Relaxed structures from a DFT study of SiMe3Cl adsorbed on Si(100)-(2×1), with one H on each dimer atom

They can include metastable forms and reference structures, such as a clean host or a free molecule. Learned potentials proposed many of the starting structures, and made any amorphous part.

A slab (C3ClH33Si57), relaxed in r2SCAN+rVV10 with the first 32 atoms held:
94
Lattice="10.8715 0 0 0 10.8715 0 0 0 31" pbc="T T F"
H 0.806 0.806 5.006
H 6.239 0.804 5
H 1.912 1.912 5.006
H 7.35 1.914 5
H 3.524 3.524 5.006
H 8.957 3.522 5
H 4.63 4.63 5.006
H 10.068 4.632 5
H 0.804 6.239 5
H 6.242 6.242 5.006
H 7.348 7.348 5.006
H 1.914 7.35 5
H 3.522 8.957 5
H 8.959 8.959 5.006
H 4.632 10.068 5
H 10.066 10.066 5.006
Si 0 0 5.928
Si 5.436 0 5.928
Si 2.718 2.718 5.928
Si 8.154 2.718 5.928
Si 0 5.436 5.928
Si 5.436 5.436 5.928
Si 2.718 8.154 5.928
Si 8.154 8.154 5.928
Si 4.077 1.359 7.287
Si 9.513 1.359 7.287
Si 1.359 4.077 7.287
Si 6.795 4.077 7.287
Si 4.077 6.795 7.287
Si 9.513 6.795 7.287
Si 1.359 9.513 7.287
Si 6.795 9.513 7.287
Si 8.13 0.023 8.645
Si 5.459 2.692 8.642
Si 10.849 2.742 8.644
Si 8.177 5.415 8.643
Si 2.694 5.459 8.644
Si 0.022 8.13 8.644
Si 5.414 8.178 8.645
Si 2.744 10.848 8.642
Si 1.364 1.36 9.913
Si 4.077 4.074 9.914
Si 6.797 6.798 9.92
Si 9.51 9.511 9.92
Si 6.794 1.358 10.085
Si 9.514 4.081 10.083
Si 1.357 6.795 10.084
Si 4.079 9.514 10.086
Si 2.72 2.718 11.234
Si 5.439 5.431 11.226
Si 8.151 8.156 11.245
Si 0.008 10.869 11.223
Si 5.437 -0.001 11.491
Si 8.154 2.721 11.479
Si 10.87 5.439 11.489
Si 2.718 8.154 11.482
Si 9.596 1.284 12.704
Si 4.001 1.436 12.731
Si 1.436 4.002 12.726
Si 6.722 4.156 12.724
Si 4.156 6.715 12.71
Si 9.435 6.874 12.738
Si 6.867 9.438 12.744
Si 1.283 9.589 12.724
Si 2.209 0.507 13.944
Si 0.505 2.209 13.938
Si 4.932 3.229 13.943
Si 3.228 4.932 13.939
Si 5.933 7.637 13.946
Si 8.675 10.376 13.932
Si 7.644 5.942 13.954
Si 10.369 8.665 13.953
H 2.578 0.131 15.342
H 0.117 2.582 15.332
H 5.312 2.861 15.34
H 2.854 5.315 15.333
H 8.016 5.554 15.347
H 5.509 7.983 15.33
H 10.755 8.297 15.347
H 8.324 10.811 15.311
H 5.947 0.009 15.895
H 4.783 9.852 16.738
C 5.526 10.64 16.873
H 5.009 0.659 17.241
Cl 7.863 8.486 17.288
H 8.57 0.91 17.439
Si 6.842 10.127 18.084
C 8.088 0.604 18.369
H 7.6 1.483 18.799
H 8.867 0.276 19.06
H 5.413 8.714 19.521
C 6.084 9.559 19.684
H 5.505 10.367 20.139
H 6.85 9.249 20.397

A slab (C3ClH33Si57), relaxed in r2SCAN+rVV10 with the first 32 atoms held:
94
Lattice="10.8715 0 0 0 10.8715 0 0 0 31" pbc="T T F"
H 0.806 0.806 5.006
H 6.239 0.804 5
H 1.912 1.912 5.006
H 7.35 1.914 5
H 3.524 3.524 5.006
H 8.957 3.522 5
H 4.63 4.63 5.006
H 10.068 4.632 5
H 0.804 6.239 5
H 6.242 6.242 5.006
H 7.348 7.348 5.006
H 1.914 7.35 5
H 3.522 8.957 5
H 8.959 8.959 5.006
H 4.632 10.068 5
H 10.066 10.066 5.006
Si 0 0 5.928
Si 5.436 0 5.928
Si 2.718 2.718 5.928
Si 8.154 2.718 5.928
Si 0 5.436 5.928
Si 5.436 5.436 5.928
Si 2.718 8.154 5.928
Si 8.154 8.154 5.928
Si 4.077 1.359 7.287
Si 9.513 1.359 7.287
Si 1.359 4.077 7.287
Si 6.795 4.077 7.287
Si 4.077 6.795 7.287
Si 9.513 6.795 7.287
Si 1.359 9.513 7.287
Si 6.795 9.513 7.287
Si 8.131 0.023 8.644
Si 5.458 2.696 8.644
Si 10.849 2.743 8.643
Si 8.178 5.413 8.643
Si 2.694 5.459 8.645
Si 0.024 8.13 8.645
Si 5.413 8.176 8.643
Si 2.741 10.848 8.643
Si 1.36 1.361 9.915
Si 4.075 4.077 9.92
Si 6.796 6.795 9.916
Si 9.513 9.511 9.919
Si 6.795 1.36 10.083
Si 9.518 4.081 10.084
Si 1.358 6.793 10.088
Si 4.074 9.509 10.082
Si 0.001 0.003 11.229
Si 2.714 2.719 11.236
Si 5.437 5.438 11.232
Si 8.155 8.149 11.236
Si 8.158 2.723 11.478
Si 0.002 5.436 11.495
Si 2.717 8.151 11.488
Si 5.433 10.868 11.478
Si 9.592 1.29 12.718
Si 4.001 1.429 12.719
Si 1.437 3.999 12.739
Si 6.726 4.156 12.718
Si 4.154 6.716 12.73
Si 9.435 6.869 12.737
Si 6.866 9.435 12.718
Si 1.282 9.591 12.723
Si 2.211 0.508 13.943
Si 4.944 3.212 13.929
Si 3.245 4.91 13.94
Si 5.944 7.647 13.944
Si 10.348 8.68 13.931
Si 8.65 10.378 13.929
Si 0.505 2.208 13.951
Si 7.644 5.941 13.952
H 2.591 0.129 15.337
H 0.122 2.567 15.347
H 5.32 2.836 15.325
H 2.904 5.256 15.347
H 8.005 5.559 15.348
H 5.569 8.032 15.338
H 10.704 8.34 15.334
H 8.278 10.751 15.327
H 2.098 8.287 16.054
Cl 0.174 5.577 16.503
H 3.28 7.14 16.692
C 2.457 7.802 16.964
H 2.857 8.581 17.62
H 10.23 8.627 17.678
Si 1.103 6.88 17.846
C 10.661 8.031 18.484
H 2.522 5.106 18.809
H 9.854 7.475 18.963
C 1.803 5.824 19.208
H 0.213 8.718 19.222
H 1.018 5.268 19.722
H 2.319 6.445 19.946

A slab (C3ClH33Si57), relaxed in r2SCAN+rVV10 with the first 32 atoms held:
94
Lattice="10.8715 0 0 0 10.8715 0 0 0 31" pbc="T T F"
H 0.806 0.806 5.006
H 6.239 0.804 5
H 1.912 1.912 5.006
H 7.35 1.914 5
H 3.524 3.524 5.006
H 8.957 3.522 5
H 4.63 4.63 5.006
H 10.068 4.632 5
H 0.804 6.239 5
H 6.242 6.242 5.006
H 7.348 7.348 5.006
H 1.914 7.35 5
H 3.522 8.957 5
H 8.959 8.959 5.006
H 4.632 10.068 5
H 10.066 10.066 5.006
Si 0 0 5.928
Si 5.436 0 5.928
Si 2.718 2.718 5.928
Si 8.154 2.718 5.928
Si 0 5.436 5.928
Si 5.436 5.436 5.928
Si 2.718 8.154 5.928
Si 8.154 8.154 5.928
Si 4.077 1.359 7.287
Si 9.513 1.359 7.287
Si 1.359 4.077 7.287
Si 6.795 4.077 7.287
Si 4.077 6.795 7.287
Si 9.513 6.795 7.287
Si 1.359 9.513 7.287
Si 6.795 9.513 7.287
Si 8.13 0.025 8.645
Si 5.46 2.694 8.645
Si 10.847 2.741 8.643
Si 8.177 5.412 8.643
Si 2.696 5.459 8.643
Si 0.022 8.132 8.644
Si 5.414 8.178 8.642
Si 2.742 10.849 8.643
Si 1.358 1.359 9.915
Si 4.079 4.078 9.918
Si 6.795 6.795 9.916
Si 9.512 9.515 9.919
Si 6.797 1.361 10.088
Si 9.508 4.072 10.084
Si 1.359 6.795 10.082
Si 4.082 9.517 10.082
Si 10.87 0.005 11.235
Si 2.717 2.718 11.229
Si 5.441 5.435 11.234
Si 8.151 8.155 11.232
Si 5.439 0.002 11.49
Si 8.153 2.716 11.496
Si 10.867 5.432 11.476
Si 2.723 8.159 11.476
Si 9.592 1.282 12.739
Si 4 1.44 12.726
Si 1.428 3.999 12.716
Si 6.72 4.157 12.737
Si 4.155 6.726 12.715
Si 9.435 6.865 12.716
Si 6.875 9.438 12.733
Si 1.29 9.591 12.716
Si 2.212 0.507 13.942
Si 0.512 2.213 13.95
Si 4.905 3.249 13.932
Si 3.208 4.947 13.926
Si 5.943 7.646 13.944
Si 10.381 8.645 13.927
Si 8.684 10.343 13.941
Si 7.649 5.948 13.95
H 2.589 0.125 15.337
H 0.155 2.597 15.346
H 5.241 2.904 15.34
H 2.834 5.321 15.323
H 8.034 5.587 15.346
H 5.557 8.018 15.338
H 10.759 8.268 15.323
H 8.352 10.683 15.351
H 5.24 0.673 16.005
Cl 7.991 2.532 16.462
H 6.399 10.311 16.508
C 5.758 0.247 16.865
H 5.004 10.68 17.524
Si 6.733 1.528 17.796
H 5.014 3.307 17.804
H 8.523 0.029 18.592
C 5.627 2.813 18.559
C 7.834 0.732 19.064
H 6.215 3.578 19.071
H 4.957 2.354 19.291
H 8.425 1.478 19.597
H 7.239 0.182 19.797
